Relaxed structures: In0.6875Ga0.3125As/In0.75Al0.25As0.25P0.75 on In0.5Al0.5As(001)

Each layer is strained to the substrate's lattice, and an alloy is one quasirandom cell.

Bulk In0.75Al0.25As0.25P0.75, strained in its (001) plane (4 Al, 4 As, 12 In and 12 P atoms), relaxed in r2SCAN+rVV10:
32
Lattice="8.3099 0 0 0 8.3099 0 0 0 11.5337" pbc="T T T"
Al 4.203 0.032 0.748
In 8.27 0.03 0.811
In 4.165 4.121 0.788
Al 8.301 4.113 0.864
As 2.193 0.1 2.183
P 6.118 0.105 2.19
P 1.993 4.051 2.185
P 6.318 4.05 2.19
Al 6.223 2.087 3.549
In 6.226 6.226 3.545
Al 2.078 2.12 3.588
In 2.077 6.193 3.588
P 4.163 2.114 4.834
P 8.294 2.082 4.84
P 4.166 6.213 5.01
P 8.293 6.227 5.016
In 4.192 0.047 6.368
In 8.268 0.041 6.393
In 4.162 4.119 6.422
In 8.303 4.115 6.441
As 2.08 0.005 7.904
P 6.226 0.008 7.903
P 2.1 4.147 7.908
P 6.211 4.146 7.908
In 2.125 2.114 9.421
In 6.19 2.08 9.373
In 2.123 6.194 9.439
In 6.192 6.228 9.387
P 4.175 1.983 10.912
As 8.297 2.192 10.899
As 8.295 6.113 10.963
P 4.176 6.322 10.968

A superlattice of the two layers (8 Al, 29 As, 6 Ga, 34 In and 19 P atoms), relaxed in r2SCAN:
96
Lattice="8.3099 0 0 0 8.3099 0 0 0 35.3978" pbc="T T T"
Ga 4.152 0.056 0.634
In 8.301 4.097 0.612
In 0.008 0.055 0.707
In 4.161 4.108 0.674
As 6.108 0.051 2.142
As 2.206 0.038 2.16
As 2.06 4.131 2.201
As 6.248 4.117 2.205
In 2.12 6.239 3.735
In 6.194 6.245 3.692
In 2.119 2.085 3.801
In 6.19 2.077 3.808
As 8.29 6.25 5.241
As 0.001 2.069 5.327
As 4.153 2.186 5.448
As 4.181 6.136 5.362
Ga 4.173 4.193 6.879
In 8.284 4.19 6.862
In 4.176 8.286 6.859
In 8.283 8.282 6.863
As 2.18 4.257 8.321
As 6.123 4.16 8.408
As 2.076 8.214 8.385
As 6.227 0.002 8.474
In 2.111 2.087 9.811
Ga 6.187 2.081 9.823
Ga 2.117 6.232 9.799
Ga 6.197 6.232 9.808
As 0.005 6.195 11.107
As 8.209 2.111 11.212
As 4.156 6.321 11.234
As 4.245 1.979 11.338
In 8.293 8.274 12.697
In 4.168 4.182 12.756
In 8.294 4.188 12.786
Ga 4.181 8.272 12.771
As 2.152 8.28 14.194
As 6.166 8.256 14.24
As 2.094 4.173 14.325
As 6.214 4.194 14.347
In 2.098 2.035 15.812
In 6.219 2.049 15.806
In 6.219 6.249 15.934
In 2.099 6.263 15.895
As 4.163 1.957 17.407
As 0 2.166 17.368
As 0.012 6.134 17.494
As 4.152 6.335 17.533
Al 4.204 0.046 18.93
In 8.274 0.046 18.887
Al 0.005 4.095 18.901
In 4.148 4.096 18.91
As 2.169 0.111 20.317
P 6.146 0.11 20.317
P 1.969 4.038 20.291
P 6.339 4.038 20.267
In 6.242 6.21 21.649
Al 2.065 2.126 21.719
Al 6.239 2.095 21.666
In 2.063 6.186 21.697
P 4.167 2.117 22.949
P 8.293 2.087 22.979
P 4.168 6.208 23.11
P 8.292 6.224 23.144
In 4.193 0.042 24.486
In 8.268 0.04 24.526
In 4.163 4.123 24.543
In 8.304 4.118 24.577
As 2.082 0.004 26.04
P 6.224 0.007 26.037
P 2.104 4.148 26.038
P 6.209 4.147 26.037
In 6.194 2.084 27.51
In 6.196 6.224 27.524
In 2.121 2.118 27.561
In 2.117 6.188 27.579
P 4.176 1.991 29.048
As 8.294 2.209 29.055
As 8.292 6.096 29.115
P 4.177 6.315 29.1
Al 4.204 0.029 30.401
In 8.27 0.026 30.473
In 4.171 4.123 30.472
Al 8.297 4.114 30.591
As 2.2 0.097 31.831
P 6.112 0.102 31.842
P 2.015 4.056 31.898
P 6.297 4.059 31.923
Al 6.205 2.049 33.236
Al 2.097 2.09 33.263
In 2.103 6.224 33.282
In 6.2 6.268 33.261
P 8.304 2.04 34.474
P 4.156 2.005 34.574
P 8.302 6.26 34.681
P 4.158 6.321 34.779
